Relaxed surfaces of Pt2MoO7 (P-1)

Miller indices refer to the conventional cell with roughly a = 5.4 Å, b = 4.7 Å, c = 9.0 Å, alpha = 75.0°, beta = 92.9°, gamma = 90.0°. A slab's termination, or an adsorbate's site, needn't be the most stable one. Unless it was free, the lattice is the bulk crystal's, which may come from another functional.

A (001) slab (4 Mo, 28 O and 8 Pt atoms), relaxed in r2SCAN:
40
Lattice="4.6852 0 0 -0.0339 5.4079 0 0 0 31.8895" pbc="T T F"
O 4.472 1.928 7.395
O 2.147 0.936 8.37
O 2.676 3.688 8.44
Mo 3.511 2.103 8.763
Pt 1.233 4.804 9.145
O 4.382 0.468 9.774
O 0.334 3.124 9.81
O 2.748 1.957 10.843
O 1.868 4.73 11.008
Pt 3.554 0.27 11.587
Pt 1.186 2.953 11.61
O 0.514 1.186 12.24
O 4.274 3.949 12.341
O 2.755 0.081 13.445
O 2.032 2.854 13.437
Pt 1.209 1.164 14.103
Mo 3.59 3.871 14.356
O 4.386 2.291 14.622
O 0.299 4.928 14.725
O 2.722 4.065 15.919
O 1.93 1.343 15.97
O 4.353 0.48 17.165
O 0.266 3.117 17.267
Mo 1.061 1.537 17.533
Pt 3.442 4.243 17.786
O 1.897 5.327 18.444
O 2.619 2.554 18.453
O 0.378 1.459 19.549
O 4.138 4.221 19.65
Pt 3.465 2.455 20.279
Pt 1.098 5.138 20.302
O 2.783 0.678 20.881
O 1.903 3.451 21.047
O 4.317 2.283 22.079
O 0.269 4.94 22.115
Pt 3.418 0.604 22.745
Mo 1.14 3.305 23.127
O 1.975 1.72 23.45
O 2.504 4.472 23.52
O 0.179 3.479 24.494

A (001) slab (4 Mo, 28 O and 8 Pt atoms), relaxed in r2SCAN with the first 18 atoms held:
40
Lattice="4.6852 0 0 -0.0339 5.4079 0 0 0 30.7442" pbc="T T F"
O 2.761 0.079 12.241
O 2.022 2.867 12.23
Pt 1.212 1.166 12.891
Mo 3.593 3.868 13.154
O 4.383 2.284 13.411
O 0.304 4.926 13.511
O 2.73 4.062 14.714
O 1.922 1.346 14.771
O 4.347 0.482 15.973
O 0.269 3.124 16.074
Mo 1.058 1.54 16.33
Pt 3.439 4.242 16.594
O 1.89 5.329 17.243
O 2.629 2.541 17.254
O 0.381 1.479 18.357
O 4.114 4.236 18.458
Pt 3.452 2.452 19.084
Pt 1.093 5.156 19.084
O 2.128 0.972 7.08
O 2.653 3.563 7.207
Pt 1.147 4.755 7.707
Mo 3.34 2.049 7.869
O 4.377 0.453 8.52
O 0.311 3.111 8.523
O 2.729 1.952 9.632
O 1.95 4.691 9.749
Pt 3.573 0.209 10.409
Pt 1.183 2.998 10.387
O 0.54 1.188 11.027
O 4.269 3.913 11.108
O 2.691 0.739 19.785
O 1.866 3.445 19.795
O 4.34 2.331 20.87
O 0.245 4.952 20.889
Pt 3.518 0.695 21.634
Mo 1.181 3.375 21.935
O 2.027 1.79 22.238
O 2.526 4.523 22.256
O 4.398 0.872 23.201
O 0.206 3.554 23.284

A (111) slab (6 Mo, 42 O and 12 Pt atoms), relaxed in r2SCAN:
60
Lattice="7.1774 0 0 1.219 8.9489 0 0 0 24.3727" pbc="T T F"
O 6.985 2.731 7.211
O 7.908 6.679 7.262
O 2.338 4.169 7.77
O 2.182 8.904 7.803
O 3.306 1.33 8.11
Pt 7.5 8.351 8.173
O 3.466 6.615 8.348
O 5.605 7.72 8.353
Mo 3.831 8.669 8.479
Pt 1.647 5.723 8.723
Pt 5.262 5.745 8.748
Mo 6.705 2.768 8.862
O 4.888 3.775 8.868
O 7.052 4.875 9.021
O 5.933 1.165 9.134
Pt 3.028 3.067 9.213
O 1.191 2.468 9.548
O 1.009 7.383 9.714
O 2.601 4.713 10.221
O 3.637 8.692 10.197
O 4.821 5.927 10.739
O 3.715 2.005 10.793
O 6.362 3.281 11.194
O 6.19 8.198 11.377
O 0.231 0.514 11.584
Pt 4.364 7.59 11.721
O 7.527 5.745 11.785
Mo 7.891 7.852 11.829
O 2.51 6.861 11.921
Pt 2.15 4.901 12.186
Pt 5.738 4.901 12.186
Mo 3.586 1.95 12.544
O 1.79 2.941 12.451
O 3.95 4.058 12.587
Pt 7.113 2.212 12.651
O 2.85 0.34 12.789
O 5.287 1.605 12.995
O 5.115 6.522 13.179
O 6.656 3.876 13.634
O 7.762 7.798 13.58
O 0.662 1.11 14.176
O 1.698 5.09 14.151
O 3.29 2.42 14.659
O 3.109 7.335 14.825
Pt 1.271 6.736 15.16
O 5.544 8.638 15.238
O 4.424 4.927 15.352
O 6.589 6.028 15.505
Mo 4.772 7.034 15.511
Pt 2.653 4.08 15.65
Pt 6.215 4.057 15.625
Mo 0.469 1.133 15.894
O 5.872 2.083 16.02
O 0.833 3.188 16.025
Pt 3.977 1.451 16.2
O 8.171 8.472 16.263
O 2.117 0.899 16.569
O 1.961 5.634 16.603
O 3.569 3.123 17.111
O 4.491 7.071 17.161
